Relaxed crystal structures

MnNbF6 (Fm-3m), relaxed in r2SCAN+U+rVV10:
{"group": "Fm-3m", "cell": {"a": 8.159}, "sites": [["Mn", "4a", 0, 0, 0], ["Nb", "4b", 0.5, 0.5, 0.5], ["F", "24e", 0.2573, 0, 0]]}

BiMnF8 (C2), relaxed in r2SCAN+U+rVV10:
{"group": "I2", "cell": {"a": 7.102, "b": 5.519, "c": 6.793, "beta": 94.15}, "sites": [["Mn", "2a", 0, 0, 0], ["Bi", "2b", 0.5, 0.2584, 0], ["F", "4c", 0.3059, 0.9912, 0.972], ["F", "4c", 0.9741, 0.7405, 0.8041], ["F", "4c", 0.9624, 0.2104, 0.8067], ["F", "4c", 0.2916, 0.4893, 0.9558]]}

MnSbF8 (C2/c), relaxed in r2SCAN+U+rVV10:
{"group": "C2/c", "cell": {"a": 9.999, "b": 5.478, "c": 9.393, "beta": 94.28}, "sites": [["Mn", "4e", 0, 0.0251, 0.25], ["Sb", "4c", 0.25, 0.25, 0], ["F", "8f", 0.1742, 0.0105, 0.1171], ["F", "8f", 0.09, 0.7608, 0.3663], ["F", "8f", 0.0763, 0.2383, 0.3688], ["F", "8f", 0.1726, 0.49, 0.1052]]}

MnSbF8 (C2/c), relaxed in r2SCAN+U:
{"group": "C2/c", "cell": {"a": 10.027, "b": 5.637, "c": 9.557, "beta": 94.83}, "sites": [["Mn", "4e", 0, 0.0259, 0.25], ["Sb", "4c", 0.25, 0.25, 0], ["F", "8f", 0.1725, 0.0196, 0.1147], ["F", "8f", 0.0929, 0.7676, 0.3631], ["F", "8f", 0.0799, 0.233, 0.3646], ["F", "8f", 0.1689, 0.4857, 0.0972]]}

KMnF4 (P-1), relaxed in PBEsol:
{"group": "P-1", "cell": {"a": 5.452, "b": 5.4, "c": 3.26, "alpha": 77.51, "beta": 77.68, "gamma": 89.47}, "sites": [["Mn", "1a", 0, 0, 0], ["K", "1h", 0.5, 0.5, 0.5], ["F", "2i", 0.7568, 0.2289, 0.0057], ["F", "2i", 0.1701, 0.1824, 0.283]]}

KMnF4 (P21/c), relaxed in PBEsol:
{"group": "P2_1/c", "cell": {"a": 5.867, "b": 5.563, "c": 5.346, "beta": 92.16}, "sites": [["Mn", "2a", 0, 0, 0], ["K", "2d", 0.5, 0, 0.5], ["F", "4e", 0.0973, 0.3155, 0.2329], ["F", "4e", 0.291, 0.8983, 0.0591]]}

MnSbF8 (P-1), relaxed in r2SCAN+U+rVV10:
{"group": "P-1", "cell": {"a": 6.829, "b": 7.487, "c": 6.452, "alpha": 93.24, "beta": 102.22, "gamma": 117.16}, "sites": [["Mn", "2i", 0.9466, 0.8311, 0.1279], ["Sb", "2i", 0.3891, 0.6594, 0.2499], ["F", "2i", 0.9262, 0.873, 0.8405], ["F", "2i", 0.2552, 0.8245, 0.1346], ["F", "2i", 0.6129, 0.7979, 0.0929], ["F", "2i", 0.7984, 0.5282, 0.0266], ["F", "2i", 0.9717, 0.8108, 0.395], ["F", "2i", 0.5733, 0.8564, 0.4933], ["F", "2i", 0.1432, 0.5214, 0.3621], ["F", "2i", 0.5137, 0.485, 0.2963]]}

MnSbF8 (Cc), relaxed in r2SCAN+U+rVV10:
{"group": "Cc", "cell": {"a": 11.246, "b": 8.479, "c": 7.083, "beta": 98.67}, "sites": [["Mn", "4a", 0, -0.0019, 0], ["Sb", "4a", 0.7783, 0.2634, 0.1937], ["F", "4a", -0.0123, 0.916, 0.2491], ["F", "4a", 0.8277, 0.108, 0.0222], ["F", "4a", 0.9083, 0.1826, 0.3924], ["F", "4a", 0.078, 0.1584, 0.1045], ["F", "4a", 0.6486, 0.3335, 1.0045], ["F", "4a", 0.7398, 0.412, 0.3678], ["F", "4a", 0.6795, 0.1106, 0.2753], ["F", "4a", 0.8905, 0.3971, 0.1124]]}
